Relaxed structures from a DFT study of interstitial H in amorphous In-Zn oxide (In:Zn = 1:2)

They can include metastable forms and reference structures, such as a clean host or a free molecule. Learned potentials proposed many of the starting structures, and made any amorphous part.

A periodic cell (HIn24O84Zn48, charge +1), relaxed in HSE06:
157
Lattice="12.4378 0 0 0 12.4378 0 0 0 12.4378" pbc="T T T"
Zn 4.452 7.532 0.004
O 12.291 2.023 0.121
In 12.391 12.243 0.125
In 11.554 8.306 0.232
O 2.028 0.321 0.275
In 2.03 2.448 0.4
O 10.305 12.124 0.352
O 6.569 0.704 0.668
O 4.575 10.718 0.805
Zn 8.347 1.553 1.019
O 7.76 9.959 0.962
Zn 10.269 5.466 1.221
Zn 6.434 11.28 1.218
O 3.734 3.057 1.549
Zn 5.846 3.118 1.521
O 8.459 4.715 1.496
Zn 2.922 11.681 1.548
O 9.937 7.452 1.556
O 1.622 5.933 1.662
Zn 7.021 6.058 1.727
Zn 1.833 7.986 1.774
Zn 11.652 2.479 1.903
In 3.656 5.347 1.99
O 4.304 7.507 2.01
O 12.389 8.452 2.126
Zn 4.051 9.422 2.244
H 5.704 0.452 2.308
O 9.947 1.644 2.309
O 2.21 10.002 2.334
O 12.326 11.968 2.286
Zn 10.308 12.132 2.344
O 5.639 4.911 2.394
O 11.18 4.337 2.463
O 7.355 2.431 2.598
O 1.139 2.597 2.564
In 8.58 8.949 2.581
Zn 0.355 10.194 2.981
O 7.215 7.469 3.078
O 5.914 12.297 3.056
O 3.036 0.398 3.239
In 9.102 3.518 3.151
O 9.563 10.649 3.238
Zn 1.054 0.672 3.302
In 0.704 4.831 3.303
Zn 11.141 7.494 3.278
In 3.231 2.571 3.639
Zn 5.406 7.749 3.739
O 2.802 4.688 3.852
Zn 6.529 1.538 4.079
O 4.75 9.627 4.078
Zn 4.346 11.64 4.057
Zn 6.052 4.637 4.301
O 9.62 8.011 4.321
O 12.28 6.452 4.4
O 5.169 2.866 4.466
O 8.052 4.843 4.509
Zn 8.201 6.792 4.805
O 12.074 9.743 4.789
O 9.9 2.675 4.979
O 2.638 7.735 5.013
O 0.497 0.685 5.128
O 5.28 6.343 5.073
Zn 0.776 8.149 5.201
In 9.854 9.919 5.209
Zn 9.254 0.931 5.297
O 0.32 3.968 5.268
Zn 3.327 5.953 5.319
Zn 11.783 2.238 5.362
O 7.668 9.818 5.412
O 7.393 0.799 5.599
Zn 6.744 11.418 5.701
O 2.863 2.119 5.753
Zn 12.349 11.409 5.799
In 3.669 9.362 5.896
O 4.806 11.709 5.926
O 10.251 11.919 5.942
O 2.079 10.786 6.036
Zn 2.417 0.283 6.08
Zn 8.458 3.89 6.131
In 11.827 5.576 6.34
Zn 4.702 2.953 6.404
O 6.327 4.185 6.821
O 7.792 7.013 6.775
In 1.666 3.491 6.859
O 3.424 4.697 6.862
Zn 6.01 6.12 6.877
O 0.049 7.483 6.914
O 10.034 4.86 7.12
O 12.066 2.331 7.323
In 7.427 9.04 7.293
O 9.797 9.487 7.333
O 8.429 2.683 7.637
O 5.212 9.598 7.592
Zn 7.184 1.101 7.677
O 2.676 8.598 7.707
O 5.13 1.529 7.801
O 12.239 11.496 7.819
O 7.679 11.595 7.884
O 0.733 5.09 8.013
Zn 11.335 8.495 8.019
In 9.906 11.605 8.014
In 4.676 11.846 8.008
Zn 8.886 6.104 8.185
In 1.667 10.399 8.169
O 2.606 12.322 8.209
In 10.367 3.026 8.279
Zn 1.384 7.053 8.297
In 0.39 0.916 8.635
O 5.362 6.684 8.629
Zn 3.787 5.385 8.669
O 1.855 2.501 8.767
In 6.674 3.644 8.797
O 10.334 1.029 9.132
O 10.278 7.129 9.073
In 4.16 8.344 9.093
Zn 3.736 2.157 9.16
O 0.382 9.116 9.29
O 7.525 8.831 9.389
O 4.678 3.888 9.522
O 7.755 5.225 9.647
Zn 7.122 10.805 9.631
O 7.088 1.812 9.701
Zn 0.891 3.966 9.69
O 2.651 6.617 9.707
Zn 9.444 8.756 9.719
O 10.032 10.644 9.884
O 11.333 3.896 9.962
O 5.346 11.569 9.991
Zn 11.917 10.675 10.145
Zn 6.612 7.075 10.2
O 2.841 10.355 10.241
Zn 8.827 1.11 10.377
Zn 11.064 5.899 10.374
O 0.548 12.357 10.435
Zn 2.564 12.318 10.744
O 3.844 1.371 10.94
O 5.135 8.473 10.923
O 7.833 11.973 10.993
Zn 1.535 9.174 11.087
In 5.903 0.98 11.184
Zn 4.533 10.315 11.332
O 1.78 3.989 11.42
Zn 4.621 4.162 11.41
Zn 10.949 2.806 11.496
O 12.378 6.802 11.498
O 9.746 8.742 11.672
O 9.085 2.509 11.815
In 8.013 4.423 11.753
O 9.786 5.586 11.787
In 1.882 6.064 11.771
O 6.224 3.326 12.038
O 0.011 10.106 12.01
In 9.124 10.725 11.962
O 7.024 6.484 12.129
O 3.935 5.639 12.326
Zn 8.737 7.272 12.293
O 2.442 8.057 12.336

A periodic cell (HIn24O84Zn48, charge -1), relaxed in r2SCAN:
157
Lattice="12.4378 0 0 0 12.4378 0 0 0 12.4378" pbc="T T T"
O 0.016 1.975 0.122
In 2.304 2.337 0.086
Zn 8.511 7.329 0.117
Zn 4.36 7.631 0.075
O 2.103 0.186 0.224
In 12.436 12.208 0.202
In 11.52 8.277 0.283
O 10.336 12.056 0.459
O 6.533 0.873 0.711
O 4.597 10.744 0.876
Zn 8.405 1.536 1.055
Zn 10.275 5.473 1.142
O 7.686 10.071 1.114
Zn 5.9 2.973 1.435
O 8.5 4.636 1.412
Zn 6.389 11.505 1.391
O 3.768 3.008 1.507
O 1.661 5.89 1.645
O 9.99 7.444 1.643
Zn 2.953 11.692 1.629
Zn 7.158 6.075 1.787
Zn 11.768 2.494 1.877
Zn 1.913 7.95 1.87
In 3.714 5.285 1.957
O 4.198 7.524 2.077
O 0.017 8.429 2.159
O 10.047 1.669 2.254
O 5.73 4.865 2.279
Zn 4.125 9.48 2.333
O 11.234 4.368 2.375
O 2.253 9.999 2.412
O 12.32 11.951 2.38
Zn 10.294 12.157 2.456
O 7.424 2.434 2.621
O 1.137 2.587 2.724
In 8.511 8.936 2.656
Zn 0.408 10.171 3.01
In 9.176 3.524 3.117
O 7.184 7.44 3.241
O 3.059 0.373 3.29
In 0.743 4.796 3.29
Zn 11.168 7.44 3.278
O 6.144 12.056 3.252
Zn 1.043 0.682 3.383
O 9.267 10.836 3.417
In 3.225 2.545 3.61
O 2.856 4.688 3.846
Zn 5.358 7.729 3.814
Zn 6.485 1.461 3.961
Zn 4.502 11.69 4.118
Zn 6.095 4.606 4.209
O 4.775 9.593 4.176
O 9.659 8.002 4.329
O 5.192 2.846 4.434
O 12.327 6.444 4.401
O 8.072 4.896 4.459
Zn 7.412 11.328 4.503
O 12.005 9.758 4.763
O 9.949 2.724 4.917
Zn 8.194 6.843 4.917
O 2.594 7.752 5.015
O 5.253 6.247 5.053
O 0.49 0.716 5.219
Zn 0.732 8.181 5.217
O 0.328 3.969 5.274
Zn 3.298 5.969 5.318
O 7.708 9.68 5.332
In 9.901 9.876 5.286
Zn 11.76 2.253 5.419
O 7.352 0.598 5.479
Zn 9.202 1.116 5.623
O 2.864 2.132 5.763
Zn 12.272 11.445 5.848
In 3.528 9.48 5.9
Zn 2.429 0.237 6.036
O 4.198 11.709 5.986
O 10.203 11.957 6.003
Zn 8.453 3.878 6.056
O 1.76 10.736 6.111
Zn 4.678 2.985 6.35
In 11.8 5.566 6.314
O 6.41 4.196 6.784
Zn 6.004 6.138 6.849
In 1.653 3.482 6.854
O 3.435 4.697 6.866
O 7.749 7.109 6.869
O 12.415 7.504 6.917
O 9.978 4.869 7.026
O 8.51 2.321 7.281
In 7.321 9.28 7.288
O 11.914 2.448 7.396
O 9.795 9.498 7.389
Zn 7.109 0.865 7.469
O 2.586 8.617 7.687
O 5.147 9.709 7.686
O 5.128 1.569 7.781
O 12.136 11.543 7.909
O 0.731 5.127 7.994
O 7.683 11.479 7.985
In 4.657 11.85 8.018
Zn 8.867 6.075 8.142
Zn 11.282 8.469 8.089
In 9.887 11.599 8.082
In 1.549 10.42 8.212
Zn 1.365 7.049 8.26
In 10.139 3.132 8.406
O 2.596 12.277 8.425
O 5.273 6.816 8.525
In 0.207 1 8.704
In 6.69 3.41 8.671
Zn 3.8 5.435 8.654
O 1.812 2.502 8.762
O 10.202 7.112 9.103
O 10.351 1.078 9.236
Zn 3.697 2.242 9.167
In 3.997 8.445 9.167
O 8.426 4.426 9.347
O 7.512 8.963 9.397
O 0.305 9.11 9.355
O 4.754 3.921 9.458
O 7.132 1.63 9.607
Zn 0.853 4.023 9.651
O 2.633 6.647 9.705
Zn 9.406 8.731 9.815
Zn 7.069 10.885 9.765
O 11.336 3.922 10.04
Zn 6.499 7.44 9.973
O 9.972 10.642 9.98
O 5.277 11.666 10.084
Zn 11.853 10.691 10.219
O 2.859 10.211 10.257
Zn 8.828 1.014 10.429
Zn 11.004 5.899 10.415
O 0.505 12.349 10.471
Zn 2.549 12.266 10.594
O 3.739 1.461 10.968
O 5.112 8.531 10.989
O 6.64 5.866 11.073
Zn 1.469 9.137 11.122
In 5.878 1.083 11.207
O 7.791 11.979 11.153
O 1.762 4.002 11.347
Zn 4.997 4.525 11.281
Zn 4.523 10.385 11.424
Zn 11.087 2.669 11.48
O 12.344 6.776 11.521
In 8.178 4.252 11.588
O 9.212 2.395 11.831
O 9.63 5.765 11.767
In 1.867 6.04 11.8
O 9.642 8.692 11.768
O 6.295 3.25 11.925
H 6.665 6.303 11.966
O 12.422 10.082 12.057
In 9.08 10.693 12.088
O 3.965 5.699 12.31
O 2.395 8.053 12.373

A periodic cell (HIn24O84Zn48, charge -1), relaxed in HSE06:
157
Lattice="12.4378 0 0 0 12.4378 0 0 0 12.4378" pbc="T T T"
O 0.017 1.979 0.135
In 2.308 2.338 0.064
Zn 8.503 7.342 0.106
Zn 4.357 7.604 0.065
O 2.101 0.203 0.22
In 0.009 12.213 0.206
In 11.52 8.282 0.28
O 10.365 12.029 0.454
O 6.532 0.863 0.692
O 4.598 10.738 0.879
Zn 8.387 1.563 1.046
O 7.719 10.094 1.128
Zn 10.242 5.491 1.179
Zn 5.894 3.001 1.435
O 8.493 4.624 1.428
Zn 6.383 11.504 1.399
O 3.735 3.009 1.505
O 1.654 5.874 1.643
O 10 7.465 1.645
Zn 2.959 11.702 1.621
Zn 7.131 6.094 1.762
Zn 1.907 7.941 1.848
Zn 11.759 2.5 1.885
In 3.695 5.278 1.949
O 4.184 7.518 2.074
O 0.019 8.429 2.146
O 10.029 1.664 2.244
O 5.705 4.878 2.274
Zn 4.106 9.47 2.332
O 11.228 4.369 2.386
O 2.249 10.008 2.395
O 12.33 11.956 2.378
Zn 10.301 12.149 2.444
O 7.408 2.439 2.618
In 8.517 8.931 2.648
O 1.11 2.592 2.778
Zn 0.409 10.169 3.001
In 9.166 3.511 3.119
O 7.184 7.456 3.247
O 3.063 0.381 3.288
In 0.732 4.792 3.296
Zn 11.176 7.461 3.288
O 6.138 12.046 3.264
Zn 1.048 0.68 3.399
O 9.27 10.827 3.423
In 3.211 2.55 3.612
O 2.845 4.688 3.834
Zn 5.353 7.726 3.809
Zn 6.476 1.457 3.955
Zn 4.497 11.681 4.13
Zn 6.095 4.604 4.193
O 4.744 9.582 4.182
O 9.652 8.015 4.322
O 5.179 2.844 4.424
O 12.315 6.431 4.407
O 8.071 4.885 4.463
Zn 7.441 11.343 4.499
O 11.999 9.75 4.758
O 9.957 2.716 4.906
Zn 8.191 6.845 4.907
O 5.257 6.242 5.05
O 2.588 7.747 5.052
O 0.492 0.71 5.234
Zn 0.724 8.171 5.234
O 0.348 3.977 5.294
Zn 3.307 5.959 5.307
In 9.896 9.872 5.288
Zn 11.776 2.268 5.431
O 7.714 9.7 5.358
O 7.366 0.614 5.469
Zn 9.214 1.118 5.641
O 2.864 2.133 5.761
In 3.506 9.482 5.901
Zn 12.265 11.44 5.853
O 4.179 11.684 5.998
O 10.203 11.947 6.012
Zn 2.424 0.235 6.05
Zn 8.471 3.877 6.058
O 1.746 10.722 6.121
Zn 4.688 2.975 6.346
In 11.819 5.553 6.325
O 6.416 4.183 6.804
Zn 6.017 6.128 6.842
In 1.674 3.481 6.856
O 3.441 4.69 6.865
O 7.752 7.11 6.87
O 12.415 7.483 6.929
O 9.999 4.869 7.027
O 8.52 2.324 7.289
In 7.319 9.284 7.292
O 11.903 2.452 7.41
O 9.814 9.498 7.383
Zn 7.108 0.873 7.457
O 2.592 8.64 7.699
O 5.157 9.717 7.703
O 5.126 1.532 7.772
O 12.139 11.554 7.918
O 0.753 5.117 7.987
O 7.698 11.491 7.981
In 4.648 11.832 8.025
Zn 8.894 6.081 8.133
Zn 11.291 8.465 8.095
In 9.89 11.585 8.081
In 1.545 10.427 8.213
Zn 1.379 7.046 8.256
In 10.138 3.134 8.412
O 2.604 12.259 8.425
O 5.263 6.829 8.505
Zn 3.816 5.433 8.65
In 0.177 1.004 8.705
O 1.809 2.482 8.748
In 6.707 3.422 8.685
O 10.205 7.122 9.117
O 10.343 1.077 9.227
Zn 3.705 2.234 9.157
In 3.995 8.447 9.162
O 8.44 4.419 9.347
O 0.31 9.129 9.349
O 7.511 8.966 9.387
O 4.765 3.912 9.451
O 7.114 1.645 9.617
Zn 0.851 4.003 9.638
O 2.641 6.646 9.7
Zn 9.398 8.739 9.823
Zn 7.075 10.902 9.751
O 11.34 3.916 10.037
Zn 6.48 7.448 9.958
O 9.979 10.642 9.972
O 5.283 11.672 10.088
Zn 11.857 10.7 10.227
O 2.862 10.22 10.268
Zn 8.819 1.026 10.421
Zn 10.998 5.9 10.434
O 0.496 12.371 10.472
Zn 2.538 12.271 10.582
O 3.744 1.465 10.964
O 6.642 5.858 11.033
O 5.095 8.524 10.976
Zn 1.475 9.14 11.123
O 7.81 11.974 11.146
In 5.875 1.085 11.205
O 1.755 4 11.343
Zn 5.012 4.526 11.274
Zn 4.529 10.379 11.422
Zn 11.089 2.668 11.481
O 12.349 6.785 11.527
In 8.184 4.26 11.6
O 9.211 2.405 11.822
O 9.634 5.751 11.783
In 1.86 6.031 11.798
O 9.652 8.709 11.774
O 6.309 3.258 11.934
H 6.68 6.293 11.918
O 12.43 10.081 12.057
In 9.088 10.701 12.087
O 3.952 5.679 12.307
O 2.393 8.032 12.36

A periodic cell (HIn24O84Zn48, charge -1), relaxed in r2SCAN:
157
Lattice="12.4378 0 0 0 12.4378 0 0 0 12.4378" pbc="T T T"
Zn 4.465 7.551 0.032
O 12.337 2.036 0.082
In 12.338 12.252 0.136
In 2.149 2.371 0.246
O 2.011 0.241 0.27
In 11.48 8.355 0.31
O 10.221 12.228 0.381
O 6.538 0.892 0.694
O 4.559 10.76 0.841
Zn 8.439 1.525 1.02
O 7.585 10.082 1.012
Zn 10.355 5.317 1.093
Zn 5.889 2.931 1.449
O 8.495 4.657 1.426
Zn 6.359 11.525 1.394
O 3.767 3.011 1.504
O 10.001 7.224 1.509
H 10.255 9.768 1.535
O 1.669 5.868 1.635
Zn 2.914 11.665 1.583
Zn 7.102 6.011 1.737
Zn 1.914 7.932 1.828
Zn 11.728 2.442 1.895
In 3.72 5.279 1.955
O 4.28 7.495 2.023
O 0.035 8.342 2.163
O 10.02 1.664 2.324
O 5.709 4.825 2.33
Zn 4.091 9.443 2.264
O 12.259 11.931 2.308
O 11.232 4.301 2.439
O 2.22 9.986 2.385
Zn 10.241 12.109 2.399
In 8.691 9.046 2.462
O 7.43 2.418 2.62
O 1.176 2.545 2.579
Zn 0.333 10.137 2.927
O 7.27 7.511 2.983
In 9.147 3.531 3.145
O 3.052 0.361 3.247
Zn 11.12 7.361 3.198
Zn 1.051 0.617 3.294
In 0.743 4.799 3.288
O 6.113 12.082 3.263
O 9.117 11.002 3.505
In 3.235 2.524 3.607
Zn 5.482 7.762 3.718
O 2.845 4.668 3.843
Zn 6.491 1.46 3.977
O 4.769 9.574 4.105
Zn 4.456 11.653 4.068
O 9.646 8.06 4.21
Zn 6.086 4.606 4.259
O 5.19 2.832 4.435
O 12.267 6.422 4.392
O 8.085 4.915 4.481
Zn 7.324 11.307 4.541
O 11.965 9.753 4.713
Zn 8.175 6.911 4.783
O 9.922 2.69 4.991
O 5.3 6.327 5.024
O 2.562 7.734 4.961
O 0.511 0.654 5.13
O 0.31 3.942 5.247
Zn 0.698 8.183 5.159
Zn 9.248 0.957 5.335
Zn 11.792 2.196 5.343
Zn 3.333 5.988 5.279
In 9.856 9.887 5.258
O 7.673 9.666 5.369
O 7.385 0.642 5.524
O 2.865 2.104 5.746
In 3.537 9.428 5.845
Zn 12.301 11.39 5.829
O 4.191 11.645 5.948
Zn 2.436 0.192 6.036
O 10.256 11.936 5.999
Zn 8.442 3.909 6.091
O 1.758 10.647 6.089
In 11.799 5.563 6.32
Zn 4.691 2.944 6.357
In 1.676 3.485 6.821
O 6.328 4.199 6.754
O 3.432 4.723 6.823
O 7.771 7.097 6.764
Zn 6.023 6.153 6.854
O 0.021 7.497 6.894
O 9.995 4.853 7.119
O 12.057 2.314 7.31
In 7.332 9.218 7.315
O 9.806 9.485 7.376
Zn 7.187 0.938 7.532
O 8.414 2.579 7.512
O 2.679 8.561 7.686
O 5.18 9.671 7.651
O 5.137 1.498 7.751
O 12.171 11.476 7.904
O 0.733 5.099 7.978
O 7.697 11.495 8.001
In 4.694 11.811 7.973
Zn 11.324 8.476 8.055
In 9.902 11.602 8.074
Zn 8.834 6.137 8.15
Zn 1.397 7.039 8.247
In 1.618 10.357 8.202
In 10.332 3.001 8.261
O 2.567 12.289 8.294
In 0.422 0.906 8.628
Zn 3.796 5.401 8.631
O 5.355 6.71 8.62
O 1.871 2.515 8.743
In 6.684 3.545 8.709
Zn 3.734 2.126 9.134
O 10.25 7.115 9.064
In 4.132 8.378 9.132
O 10.327 1.047 9.179
O 0.356 9.07 9.335
O 4.677 3.864 9.446
O 7.488 8.829 9.41
O 7.1 1.734 9.642
O 7.752 5.151 9.564
Zn 0.902 3.987 9.654
O 2.64 6.605 9.694
Zn 9.412 8.761 9.719
Zn 7.095 10.791 9.763
O 11.359 3.891 9.925
O 10.003 10.649 9.969
O 5.301 11.604 10.034
Zn 6.609 7.096 10.194
Zn 11.894 10.675 10.156
Zn 11.099 5.913 10.34
O 2.847 10.265 10.254
Zn 8.814 1.047 10.403
O 0.537 12.352 10.454
Zn 2.559 12.252 10.707
O 3.756 1.406 10.968
O 5.151 8.489 10.959
Zn 1.492 9.136 11.129
O 7.797 11.973 11.099
In 5.886 1.014 11.181
Zn 4.647 4.238 11.319
O 1.814 3.997 11.361
Zn 4.544 10.33 11.393
Zn 10.967 2.796 11.461
O 12.352 6.837 11.521
In 7.996 4.368 11.678
O 9.799 5.487 11.692
O 9.656 8.678 11.661
O 9.105 2.481 11.79
In 1.864 6.069 11.779
O 6.187 3.309 11.941
O 12.432 10.117 12.028
O 7.024 6.418 12.071
In 9.091 10.686 12.09
O 3.955 5.659 12.289
Zn 8.762 7.147 12.278
O 2.455 8.055 12.36

A periodic cell (HIn24O84Zn48, charge -1), relaxed in HSE06:
157
Lattice="12.4378 0 0 0 12.4378 0 0 0 12.4378" pbc="T T T"
Zn 4.429 7.527 0.002
O 12.273 2.047 0.116
In 12.334 12.264 0.139
O 1.988 0.323 0.294
In 11.487 8.365 0.304
In 2.017 2.445 0.389
O 10.237 12.203 0.373
O 6.53 0.884 0.673
O 4.554 10.766 0.818
Zn 8.4 1.553 1.015
O 7.609 10.103 1.024
Zn 10.344 5.326 1.135
Zn 5.866 2.958 1.442
O 8.49 4.663 1.447
Zn 6.347 11.526 1.397
O 3.731 3.031 1.525
O 10.022 7.233 1.507
O 1.652 5.85 1.635
H 10.268 9.762 1.564
Zn 2.927 11.698 1.556
Zn 7.087 6.021 1.727
Zn 1.913 7.926 1.803
Zn 11.668 2.434 1.926
In 3.696 5.282 1.949
O 4.245 7.502 2.007
O 0.045 8.347 2.145
Zn 4.073 9.452 2.247
O 9.962 1.646 2.336
O 5.681 4.852 2.323
O 2.216 10.017 2.349
O 12.262 11.948 2.306
Zn 10.238 12.089 2.381
O 11.219 4.292 2.473
In 8.694 9.057 2.466
O 7.396 2.442 2.616
O 1.152 2.55 2.57
Zn 0.334 10.142 2.91
O 7.266 7.526 2.975
O 3.06 0.384 3.238
In 9.123 3.523 3.156
Zn 11.137 7.402 3.211
Zn 1.066 0.609 3.303
In 0.727 4.812 3.301
O 6.103 12.075 3.272
O 9.119 11 3.515
In 3.236 2.537 3.626
Zn 5.466 7.761 3.701
O 2.827 4.67 3.835
Zn 6.484 1.456 3.97
O 4.739 9.566 4.095
Zn 4.443 11.647 4.071
Zn 6.087 4.606 4.238
O 9.637 8.072 4.2
O 5.187 2.836 4.433
O 12.258 6.419 4.405
O 8.083 4.903 4.488
Zn 7.335 11.317 4.545
O 11.959 9.744 4.697
Zn 8.175 6.91 4.769
O 9.934 2.678 4.985
O 5.309 6.324 5.015
O 2.567 7.728 5.004
O 0.527 0.644 5.137
Zn 0.703 8.192 5.191
Zn 9.27 0.936 5.312
O 0.33 3.944 5.26
Zn 3.347 5.978 5.274
In 9.858 9.886 5.258
Zn 11.813 2.202 5.365
O 7.684 9.676 5.381
O 7.406 0.658 5.508
O 2.866 2.112 5.741
In 3.53 9.424 5.848
Zn 12.306 11.376 5.832
O 4.164 11.615 5.949
O 10.273 11.923 5.999
Zn 2.429 0.189 6.056
Zn 8.464 3.902 6.099
O 1.738 10.592 6.1
In 11.822 5.554 6.332
Zn 4.709 2.937 6.358
In 1.698 3.488 6.826
O 6.339 4.182 6.78
O 3.442 4.718 6.822
Zn 6.045 6.133 6.839
O 7.782 7.093 6.758
O 0.03 7.477 6.912
O 10.023 4.847 7.121
O 12.072 2.304 7.328
In 7.348 9.208 7.307
O 9.829 9.485 7.366
Zn 7.195 0.946 7.521
O 8.426 2.594 7.537
O 5.197 9.659 7.629
O 5.147 1.455 7.723
O 2.698 8.575 7.718
O 12.181 11.484 7.918
O 0.75 5.082 7.973
O 7.731 11.505 7.978
In 4.68 11.792 7.966
Zn 8.857 6.137 8.144
Zn 11.338 8.473 8.063
In 9.917 11.598 8.068
In 1.625 10.358 8.211
O 2.551 12.289 8.225
In 10.348 2.986 8.258
Zn 1.418 7.029 8.25
In 0.459 0.897 8.617
Zn 3.815 5.38 8.634
O 5.37 6.691 8.608
O 1.892 2.51 8.736
In 6.704 3.557 8.73
Zn 3.763 2.106 9.119
O 10.252 7.123 9.077
In 4.18 8.355 9.095
O 10.309 1.041 9.165
O 0.361 9.094 9.338
O 4.694 3.849 9.449
O 7.495 8.82 9.389
O 7.085 1.742 9.644
O 7.761 5.16 9.575
Zn 0.903 3.956 9.656
O 2.647 6.574 9.692
Zn 9.412 8.768 9.727
Zn 7.124 10.797 9.723
O 11.358 3.887 9.913
O 10.007 10.648 9.959
O 5.327 11.563 9.991
Zn 6.626 7.078 10.187
Zn 11.898 10.7 10.156
O 2.822 10.339 10.279
Zn 8.804 1.055 10.391
Zn 11.09 5.911 10.354
O 0.531 12.39 10.462
Zn 2.544 12.299 10.765
O 3.826 1.354 10.915
O 5.129 8.473 10.935
Zn 1.498 9.167 11.127
O 7.804 11.965 11.085
In 5.9 0.969 11.162
Zn 4.622 4.189 11.332
O 1.766 3.984 11.401
Zn 4.54 10.324 11.361
Zn 10.94 2.818 11.455
O 12.348 6.84 11.527
In 7.993 4.38 11.697
O 9.811 5.454 11.714
O 9.661 8.694 11.67
O 9.083 2.489 11.786
In 1.849 6.061 11.767
O 6.197 3.334 11.958
O 12.431 10.132 12.029
O 7.051 6.431 12.073
In 9.089 10.691 12.084
O 3.928 5.633 12.285
Zn 8.8 7.138 12.283
O 2.438 8.039 12.335

A periodic cell (HIn24O84Zn48, charge -1), relaxed in r2SCAN:
157
Lattice="12.4378 0 0 0 12.4378 0 0 0 12.4378" pbc="T T T"
In 12.272 12.348 0.134
In 11.292 8.534 0.177
O 12.136 2.026 0.324
O 1.957 0.404 0.351
In 1.873 2.524 0.53
O 10.113 12.212 0.492
O 6.609 0.776 0.675
O 4.528 10.8 0.808
O 7.45 9.815 0.924
Zn 8.554 1.28 1.037
Zn 10.205 5.568 1.177
Zn 6.338 11.444 1.334
O 8.398 4.769 1.4
Zn 5.896 2.972 1.509
O 9.909 7.455 1.465
O 3.7 3.002 1.565
Zn 6.91 5.994 1.624
Zn 2.906 11.724 1.557
O 1.54 5.869 1.693
Zn 1.863 7.937 1.752
In 3.62 5.262 1.991
O 4.089 7.459 2.042
O 12.405 8.43 1.985
Zn 11.568 2.402 2.119
Zn 4.091 9.424 2.192
O 2.242 9.993 2.286
O 12.321 11.915 2.299
O 5.609 4.787 2.397
Zn 10.357 11.923 2.424
O 7.525 2.386 2.497
O 11.082 4.327 2.466
In 8.538 8.773 2.475
O 1.099 2.57 2.678
O 10.023 1.403 2.767
Zn 0.412 10.124 2.88
O 7.11 7.377 3.036
O 3.066 0.379 3.244
In 9.105 3.608 3.151
Zn 11.225 7.468 3.186
O 9.19 10.667 3.227
O 6.126 12.03 3.2
Zn 1.077 0.603 3.315
In 0.668 4.811 3.333
In 3.272 2.537 3.65
Zn 5.31 7.69 3.741
Zn 6.537 1.436 3.853
O 2.817 4.668 3.897
Zn 4.458 11.619 4.029
O 4.738 9.568 4.057
O 9.647 7.903 4.205
Zn 6.063 4.615 4.297
O 5.267 2.781 4.441
O 12.336 6.511 4.404
Zn 7.422 11.265 4.378
O 8.037 4.88 4.501
O 12.018 9.723 4.615
Zn 9.529 0.913 4.79
Zn 8.121 6.842 4.818
O 9.954 2.791 5.029
O 5.315 6.305 5.113
In 9.944 9.8 5.128
O 0.609 0.59 5.181
O 7.649 0.616 5.233
O 0.277 3.941 5.22
O 2.669 7.688 5.162
O 7.741 9.614 5.168
Zn 11.825 2.194 5.354
Zn 3.353 5.923 5.37
Zn 0.844 8.333 5.354
O 2.919 2.188 5.755
O 10.343 11.873 5.782
In 3.654 9.387 5.919
Zn 12.397 11.295 5.853
O 4.059 11.694 5.888
Zn 2.415 0.307 6.056
Zn 8.508 3.866 6.093
O 1.704 10.219 6.198
In 11.797 5.652 6.286
Zn 4.746 3.008 6.372
In 1.69 3.538 6.794
O 6.405 4.194 6.81
O 7.762 7.103 6.799
O 3.536 4.695 6.915
Zn 6.046 6.104 6.94
O 0.06 7.576 6.989
O 10.007 4.863 7.107
In 7.518 9.314 7.143
Zn 7.403 0.928 7.16
O 9.836 9.473 7.249
O 12.117 2.283 7.279
O 5.313 9.803 7.343
O 8.441 2.553 7.536
O 5.343 1.559 7.708
O 0.74 5.132 7.769
O 7.819 11.576 7.811
O 12.229 11.455 7.917
In 10.003 11.59 7.931
In 4.712 11.958 7.871
Zn 8.876 6.113 8.116
O 3.01 8.489 8.084
O 2.543 12.337 8.104
In 10.388 2.959 8.242
Zn 11.329 8.52 8.163
Zn 1.494 7.07 8.302
In 1.779 10.296 8.308
In 0.506 0.933 8.601
In 6.736 3.379 8.713
O 1.925 2.606 8.753
Zn 3.79 5.38 8.759
O 5.452 6.581 8.818
In 4.905 8.589 9.02
O 10.341 0.95 9.08
O 10.201 7.146 9.086
Zn 3.76 2.211 9.159
O 7.266 9.059 9.191
O 0.424 9.08 9.388
O 4.785 3.86 9.531
Zn 1.005 4.201 9.588
Zn 7.216 11.007 9.599
O 7.876 4.946 9.69
Zn 9.158 8.677 9.731
O 11.431 3.928 9.775
O 2.23 5.975 9.759
O 7.265 1.779 9.871
O 10.045 10.426 9.855
O 5.353 11.604 9.878
Zn 11.941 10.755 10.089
Zn 10.997 5.893 10.348
Zn 6.734 6.383 10.367
O 2.693 10.568 10.369
O 0.477 0.075 10.474
Zn 8.979 0.984 10.464
Zn 2.465 0.029 10.869
O 3.868 1.387 10.905
O 5.098 8.736 11.094
O 7.946 11.853 11.114
In 5.929 0.994 11.197
O 8.291 7.626 11.155
Zn 1.502 9.215 11.171
Zn 4.393 10.543 11.322
Zn 4.702 4.203 11.424
O 12.15 6.95 11.536
Zn 11.169 3.204 11.592
O 1.224 3.934 11.58
In 8.204 4.05 11.769
O 10.118 4.963 11.8
H 8.832 7.15 11.802
O 9.306 2.286 11.926
In 1.579 5.989 11.868
O 0.011 10.267 12.002
In 9.265 10.54 12.036
O 6.248 3.326 12.054
Zn 6.765 8.508 12.147
O 3.651 5.446 12.3
O 6.215 6.588 12.294
O 2.389 7.958 12.262
Zn 4.297 7.338 12.351
